Computed properties of Tl7InS4 (P3m1)

This crystal was built from In2Te (P-3m1; itself a constructed crystal) by replacing Te by S, then replacing 87.5% of the In by Tl in an ordered pattern.

Method
Structure relaxed by r2SCAN in our DFT code. Relaxed separately: the hybrid HSE06 (our DFT code) and PBEsol (our DFT code).

Computing times, on virtual CPUs of a shared AMD EPYC server
Method | k-points | One run
r2SCAN (our DFT code) | 5×4×4 | 74 s on 1 CPU
PBEsol (our DFT code) | 5×4×4 | 40 s on 1 CPU
SCAN+rVV10 (VASP) | 5×4×4 | not given
MS2 (VASP) | 5×4×4 | not given
HSE06 (our DFT code) | 5×4×4 | 49 s on 6 CPUs
One run is the wall time to compute the 12-atom cell from scratch, at fixed geometry with those k-points, plus any analysis of its bands, orbitals and charges, which differs between methods.

Spin-orbit coupling is left out of the properties listed below, though the crystal holds Tl. The formation energy's elemental references include the S8 molecule.

Structure
The crystal is trigonal (P3m1). Its primitive cell in fractional coordinates:
a, b, c = 6.237, 8.277, 8.277 Å; α, β, γ = 60°, 90°, 90°
Tl 0.2743 0.841 0.341
Tl 0.2743 0.841 0.8181
Tl 0.2743 0.3181 0.341
Tl 0.2598 0.3333 0.8333
Tl 0.7282 0.1739 0.1523
Tl 0.7282 0.1739 0.6739
Tl 0.7282 0.6523 0.6739
In 0.756 0.6667 0.1667
S 0.0106 0.981 0.0095
S 0.9449 0 0.5
S 0.0106 0.5095 0.0095
S 0.0106 0.5095 0.481

Stability
At 0 K, r2SCAN finds no imaginary vibration at the zone centre. Its r2SCAN energy of mixing from In2S and Tl2S in the P-3m1 structure is −4 meV/atom.

Properties
Property | Method and value
Band gap (eV) | r2SCAN gives 0.50, HSE06 gives 0.74, PBEsol gives 0.00
Formation energy (eV/atom) | r2SCAN gives −0.438, HSE06 gives −0.361, PBEsol gives −0.306
Volume per atom (Å³) | r2SCAN gives 30.84, HSE06 gives 32.07, PBEsol gives 28.45
Bulk modulus (GPa) | HSE06 gives 11, PBEsol gives 23

In r2SCAN the gap is indirect; the valence edge is mainly S p, Tl p and Tl s; the conduction edge is mainly Tl p.